Relaxed surfaces of AuIr8Ta9Ga2Si7 (I-4m2)

Miller indices refer to the conventional cell with roughly a = 4.2 Å, c = 53.4 Å. A slab's termination, or an adsorbate's site, needn't be the most stable one. Unless it was free, the lattice is the bulk crystal's, which may come from another functional.

A (001) slab (2 Au, 4 Ga, 16 Ir, 14 Si and 18 Ta atoms), relaxed in r2SCAN:
54
Lattice="5.9369 0 0 0 5.9369 0 0 0 41.738" pbc="T T F"
Au 0 0 7.768
Ga 4.42 1.517 9.032
Ga 1.517 4.42 9.032
Ta 1.736 1.736 9.121
Ta 4.201 4.201 9.121
Ir 2.968 0 10.574
Ir 0 2.968 10.574
Si 1.481 1.481 12.011
Ta 4.452 1.485 12.037
Ta 1.485 4.452 12.037
Si 4.456 4.456 12.011
Ir 0 0 13.494
Ir 2.968 2.968 13.504
Ta 1.482 1.482 14.972
Si 4.452 1.485 14.98
Si 1.485 4.452 14.98
Ta 4.455 4.455 14.972
Ir 2.968 0 16.448
Ir 0 2.968 16.448
Si 1.484 1.484 17.921
Ta 4.453 1.484 17.922
Ta 1.484 4.453 17.922
Si 4.453 4.453 17.921
Ir 0 0 19.395
Ir 2.968 2.968 19.395
Ta 1.484 1.484 20.869
Si 4.453 1.484 20.869
Si 1.484 4.453 20.869
Ta 4.453 4.453 20.869
Ir 2.968 0 22.343
Ir 0 2.968 22.343
Si 1.484 1.484 23.817
Ta 4.453 1.485 23.816
Ta 1.484 4.452 23.816
Si 4.453 4.453 23.817
Ir 0 0 25.29
Ir 2.968 2.968 25.29
Ta 1.482 1.486 26.766
Si 4.452 1.484 26.759
Si 1.485 4.453 26.759
Ta 4.455 4.451 26.766
Ir 2.968 0 28.234
Ir 0 2.968 28.244
Si 1.481 1.487 29.727
Ta 4.452 1.484 29.701
Si 4.456 4.45 29.727
Ta 1.485 4.453 29.701
Ir 0 0 31.164
Ir 2.968 2.968 31.164
Ta 1.736 1.232 32.617
Ta 4.201 4.705 32.617
Ga 4.42 1.452 32.706
Ga 1.517 4.485 32.706
Au 0 2.968 33.97

A (001) slab (2 Au, 4 Ga, 16 Ir, 14 Si and 18 Ta atoms), relaxed in r2SCAN with the first 36 atoms held:
54
Lattice="5.9369 0 0 0 5.9369 0 0 0 40.1553" pbc="T T F"
Ir 0 0 11.917
Ir 2.968 2.968 11.917
Ta 1.484 1.484 13.391
Si 4.453 1.484 13.392
Si 1.484 4.453 13.392
Ta 4.453 4.453 13.391
Ir 2.968 0 14.865
Ir 0 2.968 14.865
Si 1.484 1.484 16.338
Ta 4.453 1.484 16.339
Ta 1.484 4.453 16.339
Si 4.453 4.453 16.338
Ir 0 0 17.812
Ir 2.968 2.968 17.812
Ta 1.484 1.484 19.286
Si 4.453 1.484 19.286
Si 1.484 4.453 19.286
Ta 4.453 4.453 19.286
Ir 2.968 0 20.76
Ir 0 2.968 20.76
Si 1.484 1.484 22.234
Ta 4.453 1.484 22.234
Ta 1.484 4.453 22.234
Si 4.453 4.453 22.234
Ir 0 0 23.708
Ir 2.968 2.968 23.708
Ta 1.484 1.484 25.182
Si 4.453 1.484 25.181
Si 1.484 4.453 25.181
Ta 4.453 4.453 25.182
Ir 2.968 0 26.655
Ir 0 2.968 26.655
Si 1.484 1.484 28.136
Ta 4.453 1.484 28.124
Ta 1.484 4.453 28.124
Si 4.453 4.453 28.136
Ga 4.806 1.131 7.446
Ga 1.135 4.802 7.445
Ta 1.936 1.936 7.685
Ta 4.001 4.001 7.685
Ir 2.969 0 8.984
Ir 0 2.968 8.984
Si 1.477 1.476 10.449
Ta 4.44 1.497 10.432
Ta 1.497 4.44 10.432
Si 4.461 4.46 10.449
Ir 0 0 29.585
Ir 2.968 2.968 29.585
Ta 1.484 1.484 31.061
Ga 4.453 1.484 31.136
Ga 1.484 4.453 31.136
Ta 4.453 4.452 31.061
Au 2.969 0 32.697
Au 0 2.968 32.697

A (001) slab (2 Au, 4 Ga, 16 Ir, 14 Si and 18 Ta atoms), relaxed in r2SCAN with the first 36 atoms held:
54
Lattice="5.9369 0 0 0 5.9369 0 0 0 40.1553" pbc="T T F"
Ir 0 0 11.917
Ir 2.968 2.968 11.917
Ta 1.484 1.484 13.391
Si 4.453 1.484 13.392
Si 1.484 4.453 13.392
Ta 4.453 4.453 13.391
Ir 2.968 0 14.865
Ir 0 2.968 14.865
Si 1.484 1.484 16.338
Ta 4.453 1.484 16.339
Ta 1.484 4.453 16.339
Si 4.453 4.453 16.338
Ir 0 0 17.812
Ir 2.968 2.968 17.812
Ta 1.484 1.484 19.286
Si 4.453 1.484 19.286
Si 1.484 4.453 19.286
Ta 4.453 4.453 19.286
Ir 2.968 0 20.76
Ir 0 2.968 20.76
Si 1.484 1.484 22.234
Ta 4.453 1.484 22.234
Ta 1.484 4.453 22.234
Si 4.453 4.453 22.234
Ir 0 0 23.708
Ir 2.968 2.968 23.708
Ta 1.484 1.484 25.182
Si 4.453 1.484 25.181
Si 1.484 4.453 25.181
Ta 4.453 4.453 25.182
Ir 2.968 0 26.655
Ir 0 2.968 26.655
Si 1.484 1.484 28.136
Ta 4.453 1.484 28.124
Ta 1.484 4.453 28.124
Si 4.453 4.453 28.136
Ga 4.73 1.207 7.438
Ga 1.206 4.731 7.438
Ta 1.923 1.926 7.666
Ta 4.011 4.014 7.666
Ir 2.967 0.001 8.989
Ir 5.936 2.97 8.989
Si 1.475 1.477 10.443
Ta 4.444 1.493 10.441
Ta 1.493 4.444 10.441
Si 4.46 4.462 10.443
Ir 0 0 29.585
Ir 2.968 2.969 29.585
Ta 1.483 1.485 31.07
Ga 4.452 1.485 31.137
Ga 1.484 4.453 31.137
Ta 4.452 4.454 31.07
Au 2.967 0.001 32.691
Au 5.936 2.97 32.691

A (109) slab (3 Au, 6 Ga, 24 Ir, 21 Si and 27 Ta atoms), relaxed in r2SCAN with the first 27 atoms held:
81
Lattice="4.198 0 0 -2.099 32.82 0 0 0 23.6177" pbc="T T F"
Si 0 0.087 10.898
Si 2.099 3.711 10.883
Ga 0 7.362 10.886
Si 2.099 25.67 10.938
Si 0 29.289 10.919
Ga 2.099 11.159 10.991
Si 0 14.809 10.994
Si 2.099 18.434 10.978
Si 0 22.052 10.958
Ir 2.099 1.293 11.747
Ir 0 4.906 11.724
Au 2.099 8.656 11.797
Ir 2.099 16.02 11.846
Ir 0 19.638 11.826
Ir 2.099 23.257 11.807
Ir 0 26.876 11.787
Ir 2.099 30.494 11.767
Ir 0 12.406 11.869
Ta 0 2.493 12.592
Ta 2.099 6.115 12.575
Ta 2.099 28.081 12.635
Ta 0 31.7 12.616
Ta 0 9.989 12.735
Ta 2.099 13.611 12.717
Ta 0 17.225 12.694
Ta 2.099 20.844 12.675
Ta 0 24.462 12.655
Ga 0 9.81 7.73
Si 0 2.502 7.817
Si 2.099 6.137 7.814
Ga 2.099 13.632 7.777
Si 0 31.694 7.833
Si 0 17.215 7.933
Si 2.099 20.837 7.891
Si 0 24.456 7.871
Si 2.099 28.074 7.852
Ir 0 7.339 8.33
Au 2.099 11.098 8.343
Ir 0 0.088 8.416
Ir 2.099 3.716 8.405
Ir 0 29.285 8.435
Ir 0 14.826 8.536
Ir 2.099 18.44 8.495
Ir 0 22.049 8.471
Ir 2.099 25.665 8.454
Ta 2.099 1.295 9.148
Ta 0 4.922 9.131
Ta 2.099 8.566 9.062
Ta 0 12.393 9.228
Ta 0 19.64 9.232
Ta 2.099 23.254 9.211
Ta 0 26.872 9.19
Ta 2.099 30.493 9.169
Ta 2.099 16.023 9.261
Si 2.099 1.269 14.335
Ga 0 4.929 14.339
Ga 2.099 8.714 14.433
Si 0 12.41 14.445
Si 2.099 16.034 14.438
Si 0 19.647 14.419
Si 2.099 23.264 14.399
Si 0 26.878 14.378
Si 2.099 30.486 14.356
Ir 0 2.438 15.191
Ir 2.099 20.854 15.243
Ir 0 24.469 15.224
Ir 2.099 28.081 15.205
Ir 0 31.684 15.184
Au 2.099 6.213 15.338
Ir 0 9.995 15.305
Ir 2.099 13.622 15.285
Ir 0 17.238 15.265
Ta 2.099 3.623 15.947
Ta 0 0.046 15.986
Ta 0 7.589 16.05
Ta 2.099 18.444 16.044
Ta 0 22.059 16.023
Ta 2.099 25.672 16.005
Ta 0 29.278 15.991
Ta 2.099 11.217 16.064
Ta 0 14.828 16.063

A (107) slab (3 Au, 6 Ga, 24 Ir, 21 Si and 27 Ta atoms), relaxed in r2SCAN with the first 33 atoms held:
81
Lattice="4.198 0 0 -2.099 30.5968 0 0 0 26.9585" pbc="T T F"
Ta 2.099 13.786 11.293
Ir 0 5.307 11.436
Ga 0 27.193 11.453
Ta 0 10.193 11.718
Ir 2.099 1.718 11.865
Si 2.099 23.565 11.86
Ta 2.099 6.599 12.144
Au 2.099 28.581 12.213
Si 0 19.965 12.282
Ta 0 3.011 12.572
Ir 0 24.846 12.562
Si 2.099 16.372 12.708
Ir 2.099 21.258 12.99
Ta 0 30.011 12.996
Si 0 12.778 13.134
Ta 2.099 26.143 13.272
Ir 0 17.665 13.416
Si 2.099 9.185 13.559
Ta 0 22.546 13.695
Ir 2.099 14.071 13.842
Si 0 5.592 13.986
Ta 2.099 18.958 14.124
Ir 0 10.478 14.267
Si 2.099 1.992 14.408
Ta 0 15.364 14.549
Ir 2.099 6.884 14.693
Ga 2.099 28.961 14.815
Ta 2.099 11.77 14.975
Ir 0 3.291 15.119
Ga 0 25.177 15.136
Ta 0 8.177 15.401
Si 2.099 21.549 15.542
Ir 0 30.299 15.547
Ga 0 2.751 7.725
Ga 0 29.389 8.062
Ir 2.099 3.964 8.437
Au 0 0.175 8.515
Si 2.099 25.702 8.555
Ir 0 26.967 8.921
Ta 0 5.3 8.951
Si 0 22.053 8.956
Ta 2.099 1.567 9.231
Si 2.099 18.43 9.378
Ir 2.099 23.332 9.399
Ta 2.099 28.281 9.496
Si 0 14.825 9.814
Ir 0 19.706 9.816
Ta 0 24.619 9.976
Si 2.099 11.241 10.251
Ir 2.099 16.09 10.251
Si 0 7.664 10.449
Ta 2.099 20.994 10.401
Ir 0 12.489 10.687
Si 2.099 4.038 10.804
Ta 0 17.385 10.832
Ga 0 0.399 11.134
Ir 2.099 8.893 11.07
Ta 2.099 4.576 15.805
Si 0 17.951 15.99
Au 2.099 26.63 16.061
Ta 0 0.988 16.229
Ir 0 22.795 16.272
Si 2.099 14.365 16.423
Ir 2.099 19.236 16.673
Ta 2.099 24.1 16.85
Ta 0 28.14 16.765
Si 0 10.773 16.854
Ir 0 15.652 17.102
Si 2.099 7.171 17.277
Ta 0 20.511 17.325
Ir 2.099 12.06 17.524
Si 0 3.594 17.68
Ta 2.099 16.937 17.745
Ir 0 8.465 17.945
Si 0 30.561 18.12
Ta 0 13.348 18.169
Ir 2.099 4.868 18.359
Ta 2.099 9.752 18.59
Ir 0 1.382 18.67
Ta 0 6.152 19.014
Ta 2.099 2.544 19.429

A (105) slab (3 Au, 6 Ga, 24 Ir, 21 Si and 27 Ta atoms), relaxed in r2SCAN with the first 33 atoms held:
81
Lattice="4.198 0 0 -2.099 28.8171 0 0 0 28.1998" pbc="T T F"
Ir 2.099 14.009 11.897
Si 0 25.428 11.855
Ta 0 2.872 12.049
Si 2.099 9.127 12.241
Ta 0 15.377 12.431
Ir 2.099 26.807 12.394
Ga 2.099 21.882 12.722
Ir 0 10.5 12.778
Ta 0 28.179 12.93
Si 0 5.617 13.123
Ta 2.099 11.873 13.315
Ir 0 23.303 13.277
Ga 0 18.17 13.524
Ir 2.099 6.99 13.659
Ta 2.099 24.675 13.814
Si 2.099 2.108 14.004
Au 2.099 19.644 14.1
Ta 0 8.363 14.196
Si 2.099 14.624 14.391
Ir 0 3.48 14.541
Ta 0 21.162 14.694
Ir 0 15.984 14.923
Si 2.099 27.416 14.886
Ta 2.099 4.853 15.078
Si 0 11.107 15.269
Ir 0 28.788 15.422
Ta 2.099 17.361 15.461
Ir 2.099 12.48 15.806
Si 0 23.899 15.764
Ta 0 1.343 15.959
Si 2.099 7.598 16.151
Ta 0 13.848 16.341
Ir 2.099 25.278 16.303
Si 0 14.383 7.836
Ir 2.099 15.645 8.234
Ta 0 16.987 8.49
Si 2.099 10.755 8.665
Ir 0 12.093 8.947
Ga 2.099 23.755 9.027
Ta 2.099 13.427 9.378
Si 0 7.237 9.56
Ir 0 25.036 9.552
Ir 2.099 8.555 9.826
Ga 0 19.885 9.852
Ta 2.099 26.457 9.933
Ta 0 9.912 10.244
Au 2.099 21.268 10.167
Si 2.099 3.724 10.461
Si 2.099 16.199 10.548
Ir 0 5.022 10.724
Ta 0 22.779 10.679
Ir 0 17.552 10.978
Si 0 0.19 11.096
Ta 2.099 6.388 11.135
Si 0 12.645 11.371
Ta 2.099 18.931 11.5
Ir 2.099 1.501 11.572
Ir 0 8.995 16.696
Ga 2.099 20.271 16.657
Ta 0 26.64 16.82
Si 0 4.101 17.071
Ir 0 21.725 17.131
Ta 2.099 10.396 17.232
Ga 0 16.713 17.476
Ir 2.099 5.465 17.565
Ta 2.099 23.099 17.666
Si 2.099 0.579 17.952
Ta 0 6.838 18.022
Au 2.099 18.169 18.193
Si 2.099 13.213 18.26
Ir 0 1.946 18.447
Ta 0 19.777 18.682
Ir 0 14.504 18.775
Si 2.099 25.885 18.801
Ta 2.099 3.31 18.917
Ta 2.099 15.755 19.336
Ir 0 27.243 19.315
Si 0 22.323 19.684
Ta 2.099 28.601 19.799
Ir 2.099 23.802 20.034
Ta 0 25.054 20.646
